Relaxed structures from a DFT study of RuCl2(CO) adsorbed on Ru(0001) precovered with 9.8 O per nm²

They can include metastable forms and reference structures, such as a clean host or a free molecule. Learned potentials proposed many of the starting structures, and made any amorphous part.

A slab (CCl2O11Ru65), relaxed in rev-vdW-DF2 with the first 32 atoms held:
79
Lattice="10.8425 0 0 -5.4212 9.3898 0 0 0 22.5" pbc="T T F"
Ru 0 1.565 6
Ru 2.711 1.565 6
Ru 5.421 1.565 6
Ru 8.132 1.565 6
Ru -1.355 3.912 6
Ru 1.355 3.912 6
Ru 4.066 3.912 6
Ru 6.777 3.912 6
Ru -2.711 6.26 6
Ru 0 6.26 6
Ru 2.711 6.26 6
Ru 5.421 6.26 6
Ru -4.066 8.607 6
Ru -1.355 8.607 6
Ru 1.355 8.607 6
Ru 4.066 8.607 6
Ru 1.355 0.783 8.138
Ru 4.066 0.783 8.138
Ru 6.777 0.783 8.138
Ru 9.487 0.783 8.138
Ru 0 3.13 8.138
Ru 2.711 3.13 8.138
Ru 5.421 3.13 8.138
Ru 8.132 3.13 8.138
Ru -1.355 5.477 8.138
Ru 1.355 5.477 8.138
Ru 4.066 5.477 8.138
Ru 6.777 5.477 8.138
Ru -2.711 7.825 8.138
Ru 0 7.825 8.138
Ru 2.711 7.825 8.138
Ru 5.421 7.825 8.138
Ru -1.35 3.921 10.246
Ru 2.687 6.269 10.242
Ru 1.344 8.606 10.231
Ru 0.004 1.567 10.29
Ru 2.7 1.574 10.259
Ru 5.413 1.565 10.298
Ru 8.135 1.566 10.251
Ru 1.36 3.896 10.295
Ru 4.045 3.89 10.253
Ru 6.779 3.921 10.294
Ru -2.713 6.261 10.262
Ru -0.016 6.266 10.296
Ru 5.429 6.274 10.252
Ru -4.082 8.597 10.299
Ru -1.356 8.602 10.254
Ru 4.074 8.605 10.273
Ru 4.037 5.454 12.255
Ru 4.106 0.785 12.388
Ru 6.763 0.827 12.388
Ru 5.462 3.13 12.392
Ru 8.105 3.13 12.399
Ru 0.037 3.158 12.431
Ru 2.751 3.232 12.448
Ru 6.735 5.435 12.42
Ru -1.346 5.484 12.41
Ru 1.376 5.497 12.351
Ru -0.004 7.816 12.403
Ru 2.711 7.8 12.39
Ru 1.347 0.786 12.484
Ru 9.494 0.786 12.527
Ru -2.699 7.81 12.481
Ru 5.386 7.781 12.517
O 2.784 1.632 13.598
O -1.325 3.947 13.636
O 1.343 8.602 13.604
O 8.048 1.621 13.678
O 0.047 1.651 13.709
O -2.721 6.182 13.658
O 4.008 8.532 13.704
O -4.062 8.587 13.697
O -1.29 8.617 13.676
O 5.22 5.983 13.764
Ru 3.795 4.452 14.672
Cl 1.787 5.743 14.721
Cl 5.717 3.141 14.812
C 2.793 3.238 15.65
O 2.157 2.525 16.293

A slab (CCl2O11Ru65), relaxed in rev-vdW-DF2 with the first 32 atoms held:
79
Lattice="10.8425 0 0 -5.4212 9.3898 0 0 0 22.5" pbc="T T F"
Ru 0 1.565 6
Ru 2.711 1.565 6
Ru 5.421 1.565 6
Ru 8.132 1.565 6
Ru -1.355 3.912 6
Ru 1.355 3.912 6
Ru 4.066 3.912 6
Ru 6.777 3.912 6
Ru -2.711 6.26 6
Ru 0 6.26 6
Ru 2.711 6.26 6
Ru 5.421 6.26 6
Ru -4.066 8.607 6
Ru -1.355 8.607 6
Ru 1.355 8.607 6
Ru 4.066 8.607 6
Ru 1.355 0.783 8.138
Ru 4.066 0.783 8.138
Ru 6.777 0.783 8.138
Ru 9.487 0.783 8.138
Ru 0 3.13 8.138
Ru 2.711 3.13 8.138
Ru 5.421 3.13 8.138
Ru 8.132 3.13 8.138
Ru -1.355 5.477 8.138
Ru 1.355 5.477 8.138
Ru 4.066 5.477 8.138
Ru 6.777 5.477 8.138
Ru -2.711 7.825 8.138
Ru 0 7.825 8.138
Ru 2.711 7.825 8.138
Ru 5.421 7.825 8.138
Ru 8.127 1.57 10.238
Ru 4.048 3.903 10.243
Ru 5.44 6.28 10.226
Ru 0.008 1.55 10.263
Ru 2.698 1.569 10.265
Ru 5.408 1.557 10.275
Ru -1.365 3.929 10.258
Ru 1.364 3.91 10.303
Ru 6.782 3.917 10.281
Ru -2.71 6.248 10.273
Ru -0.003 6.263 10.291
Ru 2.684 6.272 10.254
Ru -4.083 8.609 10.286
Ru -1.364 8.605 10.266
Ru 1.342 8.61 10.258
Ru 4.054 8.608 10.331
Ru 4.026 5.472 12.235
Ru 5.44 3.114 12.343
Ru 4.101 0.779 12.398
Ru 6.76 0.846 12.36
Ru 9.495 0.765 12.445
Ru 0.012 3.121 12.421
Ru 8.093 3.131 12.411
Ru 2.759 3.233 12.424
Ru 1.464 5.425 12.425
Ru 6.79 5.422 12.414
Ru 5.379 7.817 12.432
Ru 1.326 0.775 12.473
Ru -1.365 5.457 12.467
Ru -2.712 7.817 12.508
Ru 2.762 7.797 12.494
Ru -0.024 7.851 12.453
O 8.078 1.58 13.646
O 2.763 1.66 13.594
O -1.359 3.88 13.645
O 0.12 6.196 13.613
O 1.353 8.707 13.573
O -0.009 1.584 13.686
O 5.298 6.07 13.66
O -2.751 6.189 13.695
O -4.144 8.584 13.688
O -1.33 8.673 13.718
Ru 3.659 4.914 14.647
Cl 5.243 3.171 14.765
Cl 2.956 7.08 14.955
C 2.178 4.056 15.356
O 1.262 3.555 15.849

A slab (CCl2O11Ru65), relaxed in rev-vdW-DF2 with the first 32 atoms held:
79
Lattice="10.8425 0 0 -5.4212 9.3898 0 0 0 22.5" pbc="T T F"
Ru 0 1.565 6
Ru 2.711 1.565 6
Ru 5.421 1.565 6
Ru 8.132 1.565 6
Ru -1.355 3.912 6
Ru 1.355 3.912 6
Ru 4.066 3.912 6
Ru 6.777 3.912 6
Ru -2.711 6.26 6
Ru 0 6.26 6
Ru 2.711 6.26 6
Ru 5.421 6.26 6
Ru -4.066 8.607 6
Ru -1.355 8.607 6
Ru 1.355 8.607 6
Ru 4.066 8.607 6
Ru 1.355 0.783 8.138
Ru 4.066 0.783 8.138
Ru 6.777 0.783 8.138
Ru 9.487 0.783 8.138
Ru 0 3.13 8.138
Ru 2.711 3.13 8.138
Ru 5.421 3.13 8.138
Ru 8.132 3.13 8.138
Ru -1.355 5.477 8.138
Ru 1.355 5.477 8.138
Ru 4.066 5.477 8.138
Ru 6.777 5.477 8.138
Ru -2.711 7.825 8.138
Ru 0 7.825 8.138
Ru 2.711 7.825 8.138
Ru 5.421 7.825 8.138
Ru -1.35 3.921 10.246
Ru 2.687 6.269 10.242
Ru 1.344 8.606 10.231
Ru 0.004 1.566 10.29
Ru 2.7 1.574 10.259
Ru 5.412 1.565 10.298
Ru 8.135 1.567 10.25
Ru 1.36 3.896 10.295
Ru 4.045 3.89 10.253
Ru 6.779 3.921 10.295
Ru -2.712 6.261 10.262
Ru -0.015 6.266 10.296
Ru 5.429 6.274 10.252
Ru -4.082 8.597 10.299
Ru -1.356 8.602 10.254
Ru 4.074 8.605 10.273
Ru 4.037 5.455 12.255
Ru 4.106 0.785 12.388
Ru 6.763 0.827 12.388
Ru 5.462 3.131 12.393
Ru 8.106 3.13 12.399
Ru 0.037 3.158 12.43
Ru 2.751 3.231 12.449
Ru 6.736 5.435 12.42
Ru -1.345 5.484 12.41
Ru 1.377 5.496 12.351
Ru -0.003 7.817 12.403
Ru 2.711 7.801 12.39
Ru 1.347 0.786 12.484
Ru 9.494 0.786 12.527
Ru -2.698 7.81 12.481
Ru 5.386 7.782 12.517
O 2.783 1.632 13.598
O -1.326 3.946 13.636
O 1.344 8.603 13.604
O 8.048 1.621 13.678
O 0.047 1.651 13.709
O -2.721 6.182 13.658
O 4.008 8.532 13.704
O -4.062 8.586 13.697
O -1.29 8.617 13.676
O 5.22 5.983 13.764
Ru 3.8 4.451 14.671
Cl 1.791 5.741 14.722
Cl 5.724 3.144 14.811
C 2.801 3.237 15.655
O 2.166 2.525 16.3

A slab (CCl2O11Ru65), relaxed in rev-vdW-DF2 with the first 32 atoms held:
79
Lattice="10.8425 0 0 -5.4212 9.3898 0 0 0 22.5" pbc="T T F"
Ru 0 1.565 6
Ru 2.711 1.565 6
Ru 5.421 1.565 6
Ru 8.132 1.565 6
Ru -1.355 3.912 6
Ru 1.355 3.912 6
Ru 4.066 3.912 6
Ru 6.777 3.912 6
Ru -2.711 6.26 6
Ru 0 6.26 6
Ru 2.711 6.26 6
Ru 5.421 6.26 6
Ru -4.066 8.607 6
Ru -1.355 8.607 6
Ru 1.355 8.607 6
Ru 4.066 8.607 6
Ru 1.355 0.783 8.138
Ru 4.066 0.783 8.138
Ru 6.777 0.783 8.138
Ru 9.487 0.783 8.138
Ru 0 3.13 8.138
Ru 2.711 3.13 8.138
Ru 5.421 3.13 8.138
Ru 8.132 3.13 8.138
Ru -1.355 5.477 8.138
Ru 1.355 5.477 8.138
Ru 4.066 5.477 8.138
Ru 6.777 5.477 8.138
Ru -2.711 7.825 8.138
Ru 0 7.825 8.138
Ru 2.711 7.825 8.138
Ru 5.421 7.825 8.138
Ru -0.024 6.247 10.25
Ru -1.384 8.597 10.235
Ru 1.385 8.629 10.247
Ru 0.003 1.571 10.26
Ru 2.696 1.563 10.259
Ru 5.437 1.572 10.286
Ru 8.122 1.573 10.279
Ru -1.36 3.917 10.275
Ru 1.338 3.899 10.27
Ru 4.07 3.914 10.252
Ru 6.783 3.892 10.257
Ru -2.705 6.263 10.308
Ru 2.715 6.268 10.268
Ru 5.405 6.275 10.279
Ru -4.074 8.609 10.264
Ru 4.061 8.591 10.304
Ru 4.07 0.792 12.329
Ru 2.689 3.084 12.335
Ru 1.34 5.449 12.34
Ru -0.061 7.822 12.261
Ru 6.737 0.799 12.423
Ru 1.378 0.864 12.397
Ru 5.418 3.078 12.422
Ru 0.072 3.158 12.425
Ru 6.772 5.471 12.418
Ru -2.614 7.8 12.419
Ru 9.489 0.78 12.518
Ru 8.107 3.13 12.478
Ru 4.048 5.454 12.489
Ru -1.31 5.598 12.454
Ru 2.684 7.805 12.517
Ru 5.418 7.811 12.482
O 3.979 3.758 13.639
O -1.294 4.018 13.614
O -3.954 8.643 13.583
O 0.102 1.646 13.708
O 8.062 1.557 13.697
O 6.75 3.925 13.674
O 2.585 6.157 13.667
O 5.477 6.239 13.687
O 1.138 8.544 13.669
O 4.069 8.593 13.723
Cl 4.062 0.416 14.714
Ru -0.853 7.476 14.656
C -2.464 6.864 15.288
Cl 0.278 5.866 15.732
O -3.419 6.47 15.798

A slab (CCl2O11Ru65), relaxed in rev-vdW-DF2 with the first 32 atoms held:
79
Lattice="10.8425 0 0 -5.4212 9.3898 0 0 0 22.5" pbc="T T F"
Ru 0 1.565 6
Ru 2.711 1.565 6
Ru 5.421 1.565 6
Ru 8.132 1.565 6
Ru -1.355 3.912 6
Ru 1.355 3.912 6
Ru 4.066 3.912 6
Ru 6.777 3.912 6
Ru -2.711 6.26 6
Ru 0 6.26 6
Ru 2.711 6.26 6
Ru 5.421 6.26 6
Ru -4.066 8.607 6
Ru -1.355 8.607 6
Ru 1.355 8.607 6
Ru 4.066 8.607 6
Ru 1.355 0.783 8.138
Ru 4.066 0.783 8.138
Ru 6.777 0.783 8.138
Ru 9.487 0.783 8.138
Ru 0 3.13 8.138
Ru 2.711 3.13 8.138
Ru 5.421 3.13 8.138
Ru 8.132 3.13 8.138
Ru -1.355 5.477 8.138
Ru 1.355 5.477 8.138
Ru 4.066 5.477 8.138
Ru 6.777 5.477 8.138
Ru -2.711 7.825 8.138
Ru 0 7.825 8.138
Ru 2.711 7.825 8.138
Ru 5.421 7.825 8.138
Ru 8.131 1.591 10.241
Ru 6.768 3.911 10.239
Ru 4.055 8.579 10.235
Ru 0.01 1.579 10.275
Ru 2.719 1.58 10.253
Ru 5.41 1.58 10.29
Ru -1.358 3.91 10.312
Ru 1.351 3.917 10.291
Ru 4.062 3.909 10.254
Ru -2.715 6.261 10.261
Ru 0.017 6.261 10.258
Ru 2.698 6.273 10.257
Ru 5.425 6.274 10.336
Ru -4.064 8.605 10.258
Ru -1.358 8.608 10.263
Ru 1.361 8.596 10.289
Ru 6.765 0.775 12.343
Ru 9.465 0.842 12.28
Ru 1.366 0.788 12.415
Ru 4.114 0.798 12.415
Ru 5.398 3.125 12.387
Ru 8.2 3.06 12.422
Ru -1.346 5.476 12.426
Ru 4.09 5.5 12.428
Ru 6.777 5.488 12.407
Ru 2.697 7.834 12.408
Ru 5.425 7.83 12.435
Ru 0.038 7.851 12.417
Ru -0.099 3.045 12.469
Ru 2.726 3.111 12.469
Ru 1.349 5.503 12.477
Ru -2.734 7.805 12.489
O 1.262 3.862 13.63
O 6.808 3.861 13.583
O 4.04 8.773 13.638
O 2.745 1.538 13.665
O 4.123 3.933 13.681
O -2.728 6.196 13.682
O -0.01 6.287 13.674
O 2.761 6.318 13.682
O -4.122 8.624 13.679
O -1.261 8.655 13.653
Cl 7.114 0.974 14.717
Ru 9.371 1.722 14.675
C -1.76 3.425 15.287
O -1.897 4.451 15.792
Cl 0.388 1.503 15.889

A slab (O10Ru64), relaxed in rev-vdW-DF2 with the first 32 atoms held:
74
Lattice="10.8425 0 0 -5.4212 9.3898 0 0 0 22.5" pbc="T T F"
Ru 0 1.565 6
Ru 2.711 1.565 6
Ru 5.421 1.565 6
Ru 8.132 1.565 6
Ru -1.355 3.912 6
Ru 1.355 3.912 6
Ru 4.066 3.912 6
Ru 6.777 3.912 6
Ru -2.711 6.26 6
Ru 0 6.26 6
Ru 2.711 6.26 6
Ru 5.421 6.26 6
Ru -4.066 8.607 6
Ru -1.355 8.607 6
Ru 1.355 8.607 6
Ru 4.066 8.607 6
Ru 1.355 0.783 8.138
Ru 4.066 0.783 8.138
Ru 6.777 0.783 8.138
Ru 9.487 0.783 8.138
Ru 0 3.13 8.138
Ru 2.711 3.13 8.138
Ru 5.421 3.13 8.138
Ru 8.132 3.13 8.138
Ru -1.355 5.477 8.138
Ru 1.355 5.477 8.138
Ru 4.066 5.477 8.138
Ru 6.777 5.477 8.138
Ru -2.711 7.825 8.138
Ru 0 7.825 8.138
Ru 2.711 7.825 8.138
Ru 5.421 7.825 8.138
Ru 5.411 6.262 10.245
Ru 1.341 8.612 10.249
Ru 0.006 1.561 10.254
Ru 2.707 1.562 10.262
Ru 5.422 1.554 10.287
Ru 8.125 1.569 10.25
Ru -1.369 3.926 10.255
Ru 1.362 3.914 10.281
Ru 4.052 3.928 10.27
Ru 6.778 3.922 10.289
Ru 2.722 6.242 10.267
Ru -2.708 6.26 10.277
Ru -0.015 6.268 10.277
Ru -4.068 8.612 10.28
Ru -1.349 8.608 10.274
Ru 4.079 8.614 10.302
Ru 5.431 3.12 12.309
Ru 2.749 7.817 12.347
Ru 4.125 0.798 12.425
Ru 6.761 0.807 12.414
Ru 9.506 0.767 12.431
Ru 0.014 3.133 12.414
Ru 8.078 3.144 12.428
Ru 2.738 3.227 12.381
Ru 1.442 5.423 12.381
Ru 3.98 5.44 12.382
Ru 6.776 5.44 12.424
Ru 5.372 7.839 12.429
Ru 1.334 0.789 12.472
Ru -1.374 5.455 12.473
Ru -2.699 7.826 12.522
Ru 0.017 7.848 12.478
O 8.086 1.575 13.64
O 2.796 1.719 13.613
O 0.141 6.181 13.621
O 5.302 6.182 13.609
O 1.482 8.594 13.631
O 0 1.596 13.68
O -1.36 3.883 13.651
O -2.751 6.203 13.708
O -4.131 8.598 13.691
O -1.31 8.68 13.722
